Relaxed point defects in Cu2CdSiSeS3 (Cm)

Each is one defect in a periodic cell, named by the atoms that it adds and removes. Nearby atoms may have rearranged, and its site needn't be the most stable one. Unless it was free, the lattice is the bulk crystal's, which may come from another functional.

One interstitial Si atom (Cd6Cu12S18Se6Si7, charge +3, atomic moments summing to 0.7 μB), relaxed in r2SCAN:
49
Lattice="3.8483 -7.8049 -5.2038 3.9737 -7.8049 5.204 -7.822 -7.8049 -0.0002" pbc="T T T"
S 1.886 -9.372 -4.083
S -2.052 -13.404 -3.994
Cd -1.991 -15.587 -2.689
Si -2.106 -11.708 -2.686
Cd 1.68 -11.381 -2.662
Si 1.817 -7.718 -2.699
Se 3.676 -15.725 -1.39
S 4.077 -11.615 -1.429
S 0.141 -15.623 -1.292
S -3.773 -11.714 -1.327
Se -4.136 -7.8 -1.271
S 0.176 -7.776 -1.297
Se 3.614 -7.802 -1.294
Se -0.275 -3.895 -1.257
Se -0.233 -19.471 -1.247
Se -0.365 -11.741 -1.21
Cu 3.904 -13.574 -0.117
Cu 0.001 -21.527 0.04
Cu 0.03 -13.795 0.043
Cu -3.823 -13.59 -0.048
Cu -3.933 -9.876 -0.022
Cu -0.062 -9.649 -0.021
Cu -4.005 -5.732 -0.038
Cu 0.004 -1.82 -0.032
Cu 3.937 -17.805 0.106
Cu -0.01 -17.446 0.055
Cu 3.897 -9.765 0.097
Cu -0.024 -5.933 0.069
S 5.818 -13.854 1.146
S 1.886 -10.142 1.093
S -5.891 -9.947 1.138
S 1.937 -17.821 1.18
S -1.973 -17.307 1.222
S -1.956 -13.92 1.186
S 1.977 -13.475 1.171
S -2.02 -9.552 1.162
S -2.083 -6.085 1.276
S 2.027 -5.61 1.279
Cd -1.92 -19.51 2.513
Cd 2.023 -15.658 2.513
Si -1.951 -15.599 2.527
Cd -1.889 -11.753 2.499
Si 1.936 -11.79 2.497
Si -5.763 -11.554 2.491
Cd 2.291 -8.113 2.453
Si -2.147 -7.933 2.497
Si -0.005 -5.837 2.519
S -3.594 -15.547 3.924
S 0.26 -11.711 3.85

Si in place of one S atom (Cd6Cu12S17Se6Si7, charge -1, atomic moments summing to 0.6 μB), relaxed in r2SCAN:
48
Lattice="3.8483 -7.8049 -5.2038 3.9737 -7.8049 5.204 -7.822 -7.8049 -0.0002" pbc="T T T"
Si -2.11 -13.433 -4.221
S 1.876 -9.509 -3.992
Cd -1.792 -15.471 -2.828
Si -2.043 -11.734 -2.723
Cd 1.901 -11.731 -2.678
Si 1.891 -7.805 -2.682
S 4.071 -11.71 -1.354
Se -0.322 -19.508 -1.319
S 0.257 -15.629 -1.257
Se 3.704 -15.614 -1.283
S -3.695 -11.657 -1.279
Se -4.166 -7.855 -1.338
S 0.215 -7.795 -1.321
Se 3.714 -7.796 -1.326
Se -0.226 -3.898 -1.309
Se -0.262 -11.653 -1.242
Cu -0.072 -21.601 -0.083
Cu 3.911 -17.673 0.036
Cu 0.018 -17.511 0.031
Cu 0.007 -13.734 -0.017
Cu -3.891 -13.551 -0.017
Cu 3.883 -13.555 0.006
Cu 3.93 -9.844 -0.036
Cu -0.031 -9.626 0.042
Cu 0.034 -5.951 0.003
Cu -3.86 -5.831 -0.033
Cu -0.029 -1.845 -0.006
Cu -3.918 -9.847 0.077
S 1.945 -10.015 1.148
S 1.951 -17.746 1.214
S -1.972 -17.337 1.179
S -1.966 -13.919 1.18
S 5.815 -13.922 1.169
S 1.927 -13.388 1.203
S -5.935 -9.977 1.177
S -1.938 -6.129 1.197
S 1.957 -5.579 1.168
S -1.976 -9.52 1.255
Cd 2.002 -7.803 2.416
Cd -1.802 -19.548 2.511
Si -2.003 -15.634 2.481
Cd 2.056 -15.59 2.49
Si 1.947 -11.686 2.503
Si 1.883 -3.866 2.467
Cd -1.898 -11.767 2.581
Si -1.967 -7.814 2.557
S -3.704 -15.652 3.794
S 0.29 -11.706 3.891
